Relaxed structures from a DFT study of an O vacancy near the interface of Al2O3 on GaN(0001)

They can include metastable forms and reference structures, such as a clean host or a free molecule. Learned potentials proposed many of the starting structures, and made any amorphous part.

A periodic cell (Al104Ga150H8N150O157, charge +2), relaxed in HSE06:
569
Lattice="11.037 11.47 0 -11.92 11.47 0 -0.3313 -0.3754 23.6772" pbc="T T T"
N -4.059 16.972 0.041
N 0.35 21.558 0.04
N 2.539 4.006 0.082
N -0.535 4.793 0.093
N -3.634 5.495 0.066
N 6.949 8.55 0.144
N -4.517 8.556 0.148
N 0.793 10.091 0.058
N -3.169 13.929 0.119
N 8.284 13.919 0.13
N 2.073 15.474 0.087
N -0.97 16.259 0.137
N 0.337 1.691 0.196
N 4.742 6.268 0.173
N -7.574 9.361 0.2
N 3.881 9.353 0.161
N -5.377 11.643 0.24
N 6.088 11.636 0.234
N -0.108 13.158 0.203
N 4.293 17.739 0.184
N 1.673 7.062 0.257
N -1.444 7.836 0.315
N -2.328 10.892 0.286
N 9.15 10.886 0.278
N 1.235 18.534 0.263
N -1.883 19.304 0.284
Ga -8.933 10.628 0.749
Ga 4.71 12.946 0.682
Ga -6.753 12.957 0.688
Ga -9.759 13.668 0.703
Ga 1.712 13.664 0.713
Ga -4.557 15.212 0.683
Ga 6.901 15.202 0.696
Ga -1.007 3.02 0.757
Ga 1.214 5.236 0.785
Ga -1.901 5.998 0.804
Ga -4.934 6.756 0.784
Ga 3.467 7.566 0.822
Ga 0.336 8.353 0.847
Ga -5.809 9.83 0.832
Ga 5.648 9.821 0.811
Ga 2.542 10.624 0.753
Ga -0.518 11.34 0.811
Ga -1.442 14.482 0.785
Ga -7.605 15.939 0.76
Ga 3.86 15.939 0.761
Ga 0.779 16.717 0.814
Ga -2.348 17.479 0.809
Ga -5.37 18.218 0.774
Ga 3.03 19.045 0.835
Ga -0.108 19.829 0.837
Ga -0.957 22.813 0.798
Ga -2.802 9.088 0.896
Ga 8.675 9.083 0.88
Ga -3.619 12.205 0.858
Ga 7.851 12.193 0.86
N 2.114 2.206 2.677
N -0.976 2.979 2.716
N 4.31 4.494 2.721
N 1.226 5.264 2.736
N -4.949 6.79 2.741
N 6.53 6.79 2.732
N -8.937 10.626 2.713
N 2.541 10.624 2.711
N -0.526 11.379 2.748
N 10.954 11.38 2.741
N -6.732 12.917 2.675
N 4.742 12.913 2.668
N 1.671 13.676 2.679
N -1.416 14.449 2.732
N -4.52 15.205 2.682
N 6.952 15.201 2.688
N 3.862 15.962 2.721
N -1.866 6.014 2.755
N 3.435 7.565 2.758
N 0.352 8.333 2.778
N -2.758 9.095 2.816
N 8.72 9.093 2.802
N -5.829 9.857 2.767
N 5.643 9.855 2.751
N -3.63 12.167 2.783
N 7.847 12.163 2.784
N 0.784 16.738 2.753
N -2.308 17.491 2.757
N 2.993 19.035 2.768
N -0.091 19.805 2.772
Ga -8.488 12.411 3.343
Ga 2.99 12.409 3.344
Ga -6.276 14.692 3.337
Ga 5.196 14.688 3.336
Ga 0.352 1.706 3.358
Ga 2.548 3.982 3.358
Ga -0.535 4.752 3.386
Ga -3.634 5.502 3.367
Ga 4.763 6.277 3.359
Ga 1.671 7.042 3.392
Ga -1.423 7.801 3.394
Ga -4.523 8.57 3.412
Ga 6.954 8.573 3.399
Ga -7.608 9.359 3.374
Ga 3.869 9.359 3.371
Ga 0.795 10.115 3.403
Ga -2.3 10.887 3.403
Ga 9.181 10.884 3.395
Ga -5.409 11.657 3.369
Ga 6.065 11.655 3.364
Ga -0.088 13.172 3.364
Ga -3.191 13.959 3.376
Ga 8.291 13.959 3.371
Ga 2.106 15.451 3.368
Ga -0.979 16.227 3.395
Ga -4.078 16.976 3.364
Ga 4.32 17.744 3.365
Ga 1.229 18.519 3.4
Ga -1.864 19.278 3.393
Ga 0.354 21.586 3.401
N 0.35 1.702 5.325
N -2.724 2.479 5.332
N 2.545 3.99 5.324
N -0.525 4.753 5.344
N -3.617 5.518 5.323
N 4.764 6.295 5.315
N 1.669 7.045 5.342
N -1.414 7.802 5.347
N 6.971 8.592 5.344
N -7.607 9.354 5.326
N 3.872 9.363 5.322
N 0.786 10.111 5.345
N -2.291 10.883 5.349
N 9.191 10.881 5.344
N -5.398 11.65 5.318
N 6.084 11.656 5.315
N -8.493 12.409 5.307
N 2.984 12.412 5.301
N -0.092 13.169 5.32
N -3.176 13.944 5.333
N -6.272 14.7 5.303
N 5.205 14.698 5.296
N 2.099 15.459 5.327
N -4.067 16.995 5.318
N 4.322 17.759 5.319
N 1.225 18.514 5.349
N -1.856 19.282 5.345
N 0.347 21.577 5.348
N -4.509 8.586 5.353
N -0.977 16.226 5.35
Ga -4.068 3.738 5.949
Ga 4.318 4.507 5.926
Ga 6.534 6.802 5.948
Ga 3.436 7.574 5.943
Ga 5.642 9.874 5.95
Ga 7.859 12.158 5.947
Ga -6.727 12.917 5.937
Ga 4.748 12.922 5.938
Ga -4.505 15.216 5.948
Ga 3.876 15.969 5.929
Ga -0.083 -0.08 5.983
Ga 2.11 2.209 5.97
Ga -0.959 2.979 5.992
Ga 1.229 5.266 5.989
Ga -1.853 6.018 5.982
Ga -4.942 6.791 5.95
Ga -8.042 7.565 5.953
Ga 0.347 8.325 5.979
Ga -2.728 9.091 5.969
Ga 8.748 9.095 5.973
Ga -5.84 9.867 5.956
Ga -8.926 10.627 5.965
Ga 2.547 10.636 5.965
Ga -0.526 11.392 5.987
Ga -3.629 12.154 5.957
Ga 1.664 13.676 5.972
Ga -1.407 14.439 5.98
Ga 0.785 16.734 5.993
Ga -2.307 17.501 5.973
Ga -0.095 19.791 5.986
N 2.108 2.213 7.944
N -4.061 3.738 7.901
N 4.319 4.522 7.883
N -1.838 6.006 7.948
N -4.925 6.804 7.895
N 6.545 6.826 7.898
N -8.045 7.567 7.907
N 3.435 7.59 7.894
N 0.351 8.324 7.931
N -2.707 9.091 7.918
N -5.84 9.875 7.906
N 5.647 9.89 7.899
N -8.93 10.624 7.918
N 2.536 10.643 7.914
N -11.984 11.378 7.945
N -0.514 11.388 7.943
N -3.627 12.144 7.912
N 7.876 12.155 7.901
N -6.733 12.917 7.889
N 4.739 12.926 7.885
N 1.656 13.678 7.934
N -1.396 14.432 7.945
N -4.493 15.224 7.902
N 3.874 15.979 7.877
N -2.311 17.503 7.931
N -0.09 19.781 7.943
N -3.151 20.566 7.931
N -0.937 2.985 7.973
N 1.235 5.276 7.968
N 0.775 16.736 7.97
Ga -2.728 2.468 8.532
Ga 2.572 3.999 8.545
Ga -6.699 6.294 8.487
Ga 4.772 6.321 8.48
Ga -4.491 8.607 8.499
Ga 6.983 8.624 8.518
Ga -7.603 9.352 8.536
Ga 3.871 9.384 8.514
Ga -5.4 11.661 8.543
Ga 6.092 11.688 8.513
Ga -8.487 12.399 8.548
Ga -3.175 13.926 8.528
Ga -6.27 14.704 8.467
Ga 5.197 14.703 8.5
Ga 2.128 15.452 8.541
Ga 0.355 1.672 8.609
Ga -3.617 5.521 8.552
Ga 1.684 7.077 8.562
Ga -1.404 7.793 8.577
Ga -10.674 10.081 8.587
Ga 0.791 10.095 8.593
Ga -2.281 10.883 8.559
Ga 9.201 10.886 8.565
Ga 2.985 12.415 8.568
Ga -0.088 13.149 8.625
Ga -1.016 16.227 8.583
Ga -4.078 17.015 8.559
Ga 1.242 18.528 8.581
Ga -1.848 19.269 8.592
Ga -0.517 4.771 8.651
N -6.678 6.305 10.414
N 4.775 6.346 10.415
N -4.478 8.649 10.429
N -6.26 14.707 10.398
N 5.19 14.713 10.438
N -2.711 2.482 10.469
N 2.619 3.991 10.532
N -3.631 5.515 10.509
N 1.718 7.086 10.529
N -1.4 7.759 10.527
N 6.986 8.68 10.466
N -7.608 9.352 10.487
N 3.869 9.421 10.458
N -10.644 10.014 10.549
N -2.263 10.894 10.504
N 9.228 10.892 10.52
N -5.431 11.697 10.508
N 6.09 11.748 10.451
N -8.509 12.395 10.518
N 2.967 12.422 10.528
N -3.174 13.929 10.468
N 2.151 15.452 10.506
N -4.122 17.031 10.537
N 0.356 1.63 10.618
N 0.8 10.044 10.557
N -0.094 13.122 10.633
N -1.056 16.23 10.569
N 1.264 18.503 10.576
N -1.844 19.245 10.563
N -0.473 4.778 10.72
Ga -4.084 3.718 11.046
Ga 5.641 9.982 11.012
Ga -4.509 15.198 11.02
Ga -7.497 16.018 10.999
Ga 0.778 16.693 11.007
Ga 2.12 2.217 11.115
Ga -0.981 2.939 11.145
Ga -4.936 6.85 11.052
Ga 6.493 6.898 11.098
Ga -7.97 7.56 11.103
Ga 3.492 7.648 11.057
Ga -2.702 9.112 11.06
Ga 8.772 9.125 11.099
Ga -5.825 9.886 11.054
Ga -6.76 12.981 11.088
Ga 4.734 12.967 11.124
Ga -1.448 14.409 11.141
Ga 3.933 16.019 11.056
Ga 1.377 5.309 11.172
Ga 0.341 8.266 11.227
Ga -8.913 10.603 11.168
Ga 2.531 10.64 11.177
Ga -11.969 11.247 11.247
Ga -3.63 12.142 11.157
Ga 7.866 12.168 11.156
Ga 1.68 13.695 11.208
Ga -1.922 6.033 11.293
Ga -0.518 11.283 11.273
Ga -2.395 17.513 11.275
Ga -0.086 19.718 11.262
H -3.615 12.108 12.697
H 7.869 12.115 12.701
O -4.875 7.345 12.817
O 5.31 10.199 12.829
O -4.599 14.845 12.845
O -7.066 16.259 12.834
O 0.654 16.504 12.844
O -7.578 7.412 12.909
O 6.503 7.477 12.887
O 3.922 7.61 12.886
O -2.445 9 12.886
O -6.103 9.882 12.88
O -7.163 13.497 12.889
O 6.829 14.766 12.86
O 4.287 16.121 12.916
O -2.894 20.456 12.949
O 1.92 2.357 13.034
O 2.049 5.649 12.998
O 2.526 10.898 13.049
O 4.468 13.138 12.988
O -0.614 22.051 13.011
O -1.14 2.722 13.052
O -2.525 6.13 13.089
O 0.197 7.899 13.125
O -0.282 10.734 13.076
O -8.845 10.86 13.079
O 1.416 13.95 13.069
O -1.541 14.486 13.092
O -2.952 17.651 13.149
O -0.216 19.319 13.204
Al 3.754 5.975 13.559
Al -3.315 7.673 13.646
Al 5.24 8.627 13.675
Al 5.148 14.669 13.75
Al -6.252 14.867 13.717
Al -3.835 19.171 13.685
Al -6.135 8.252 13.811
Al 4.143 11.256 13.836
Al 0.053 15.067 13.777
Al -2.804 2.842 13.863
Al -7.256 10.694 13.942
Al -3.217 14.388 13.896
Al 3.6 17.439 13.945
Al 0.402 2.587 13.959
Al 0.759 6.424 13.955
Al -0.951 9.206 14.021
Al 0.415 17.84 13.955
Al -1.359 20.669 14.038
Al -8.549 13.551 14.058
Al -10.332 11.143 14.234
Al 1.115 11.143 14.248
O -0.365 5.128 14.268
Al 2.324 13.895 14.613
O 0.274 0.954 14.702
O -3.28 12.805 14.732
Al -2.011 5.689 14.813
O 8.186 12.798 14.824
O -0.761 16.725 14.82
O 1.994 17.641 14.793
O -4.504 8.566 14.856
O 6.91 8.623 14.941
O 4.257 9.441 14.935
O -6.494 11.949 14.929
O -7.777 14.89 14.927
Al -2.584 17.248 14.904
O -1.868 7.673 14.991
O -7.191 9.295 14.997
O 3.666 15.027 15.005
O -2.527 3.995 15.116
O -6.313 6.733 15.051
O 5.138 11.912 15.124
O -2.305 19.128 15.129
O 4.105 6.232 15.231
O 0.741 9.66 15.2
O -2.015 10.262 15.207
O 9.481 10.288 15.206
O -8.989 12.231 15.197
O 2.67 12.227 15.17
O -0.001 12.274 15.159
O -5.249 14.432 15.184
O -3.015 15.557 15.16
Al -1.767 11.985 15.317
Al 9.697 12.015 15.35
O 6.197 14.445 15.255
O 0.273 21.237 15.289
O 0.858 14.648 15.383
O 0.979 3.268 15.478
Al -4.942 12.604 15.53
O 1.279 6.227 15.676
Al 6.588 12.664 15.677
O -4.541 17.46 15.688
O -3.81 5.961 15.848
Al -3.481 9.601 15.91
Al 8.008 9.695 15.94
Al 0.161 4.808 16.092
Al -4.931 7.293 16.157
Al -3.967 4.232 16.291
Al 6.706 7.456 16.337
Al -4.515 15.697 16.289
Al 2.84 6.481 16.375
O -4.278 11.047 16.466
Al -7.488 12.312 16.497
Al 4.081 12.306 16.547
Al 1.944 17.936 16.544
O -1.235 5.806 16.562
Al 4.048 9.18 16.613
O 7.297 11.108 16.612
Al 0.144 13.446 16.644
Al -7.647 15.426 16.632
Al -0.647 16.509 16.622
Al -7.406 9.11 16.698
Al 3.934 15.421 16.737
O -0.978 1.464 16.811
O -8.927 8.207 16.847
Al 1.007 9.136 16.829
O -1.612 12.908 16.801
Al 0.701 2.154 16.875
Al -1.855 7.431 16.926
O 2.57 8.179 16.858
O -2.244 17.303 16.933
O 0.269 17.917 16.925
Al 0.568 20.661 16.922
O -3.444 8.278 17.078
O 8.051 8.353 17.135
O -5.806 12.857 17.139
Al -2.217 19.089 17.057
O 5.281 7.979 17.291
O 5.72 12.913 17.285
O -8.131 13.838 17.3
O 3.374 13.83 17.285
O -6.061 15.941 17.336
O -6.143 8.004 17.355
O -0.639 8.709 17.372
O -7.52 10.734 17.434
O 5.511 15.947 17.4
O 2.803 16.669 17.419
O 3.118 5.118 17.469
O 3.96 10.734 17.473
O -0.52 15.007 17.508
O -1.112 20.407 17.455
O 0.07 3.676 17.657
O -2.843 3.872 17.743
O -3.446 15.283 17.75
Al -1.8 2.483 18.012
Al -4.792 11.785 18.004
Al -2.384 13.921 17.993
Al 6.74 11.849 18.133
O 1.067 12.888 18.101
O -10.367 12.83 18.176
O 1.499 9.861 18.443
O -9.894 9.871 18.516
O -3.441 12.609 18.687
O 8.128 12.691 18.7
Al -2.881 16.812 18.689
O -1.832 6.899 18.799
Al -2.455 5.206 18.888
Al -1.128 9.412 18.951
Al -8.537 13.792 19.028
Al 2.825 13.796 18.969
O -2.203 18.708 18.976
Al -6.399 7.648 19.08
Al 5.016 7.664 19.071
O -5.548 10.739 19.202
O -0.63 11.094 19.201
Al 1.103 11.475 19.19
Al -6.054 16.093 19.158
Al 5.414 16.071 19.224
Al -1.641 20.78 19.151
O 1.554 6.6 19.327
O -2.747 10.075 19.317
O 5.901 10.795 19.267
Al -10.366 11.44 19.276
O 1.654 15.148 19.342
Al 2.877 5.3 19.355
O 4.608 5.993 19.375
O -7.723 8.794 19.399
O 3.684 8.79 19.396
O 8.676 10.138 19.357
Al -7.37 10.629 19.363
Al 4.071 10.639 19.372
Al -0.172 14.945 19.392
O -1.233 16.442 19.42
Al 2.479 16.773 19.392
O 4.2 17.459 19.436
O -1.058 22.483 19.356
O -0.852 2.159 19.504
Al 0.336 3.466 19.496
O 2.165 3.622 19.459
O -1.41 13.679 19.49
O 1.236 18.107 19.459
Al 1.848 8.418 19.595
O -8.476 12.064 19.623
O 2.923 12.066 19.583
O -0.863 4.835 19.728
Al -2.085 11.981 19.659
Al 9.432 11.974 19.697
O -7.065 14.718 19.695
O 4.316 14.732 19.689
O -4.415 16.68 19.675
Al 1.512 19.905 19.665
O -3.993 5.093 19.783
Al -0.293 6.624 19.796
Al -4.323 9.645 19.831
Al -0.634 18.132 19.812
O -4.964 8.063 19.934
O 6.465 8.099 19.891
Al 7.11 9.679 19.869
O -0.008 8.453 19.967
O -0.316 19.963 20.09
O 1.098 11.185 21.121
O -10.307 11.185 21.161
O 3.014 5.175 21.294
O -7.477 10.597 21.327
O 3.918 10.595 21.303
O 0.067 15.099 21.308
O 2.583 16.596 21.311
O 0.55 3.578 21.379
O 1.955 8.629 21.412
O -2.604 12.09 21.392
O 8.843 12.096 21.407
O 6.255 13.538 21.355
O -5.173 13.558 21.365
O -9.427 8.645 21.476
O -6.129 16.254 21.543
O -1.159 17.783 21.545
O -2.556 3.831 21.627
O -0.694 6.372 21.571
O -4.2 9.731 21.602
O 7.237 9.734 21.629
O 2.924 13.74 21.557
O -8.475 13.752 21.569
Al -6.657 14.412 21.586
Al 4.768 14.399 21.591
O -2.967 15.338 21.581
O 5.323 16.219 21.579
Al -3.915 5.098 21.726
O -3.452 6.896 21.731
O -6.648 7.631 21.739
O 4.8 7.639 21.709
Al -8.716 11.92 21.696
Al 2.686 11.918 21.69
Al -4.335 16.601 21.656
O -3.918 18.393 21.705
O -1.9 20.73 21.724
Al -0.89 4.529 21.849
O -1.424 9.273 21.779
Al 0.444 9.61 21.806
Al 0.047 21.057 21.779
Al 2.259 3.639 21.863
Al -4.84 8.056 21.886
Al 6.607 8.06 21.893
Al -3.564 13.607 21.914
Al 7.866 13.592 21.928
Al 1.768 15.108 21.878
Al -1.328 15.995 21.941
Al 4.458 5.893 21.993
Al -7.806 8.993 22.029
Al 3.597 8.975 21.981
Al 4.013 17.359 22.003
Al -2.707 10.476 22.147
Al 8.754 10.471 22.14
Al -2.307 18.994 22.138
Al -1.857 7.539 22.176
H -0.008 1.305 22.854
H 1.327 6.715 22.917
H -5.675 11.241 22.898
H 5.797 11.242 22.893
H -0.464 12.765 22.862
H 0.907 18.183 22.923
N -8.817 11.981 23.662
N 2.64 11.975 23.656
N -6.649 14.339 23.668
N 4.803 14.328 23.667
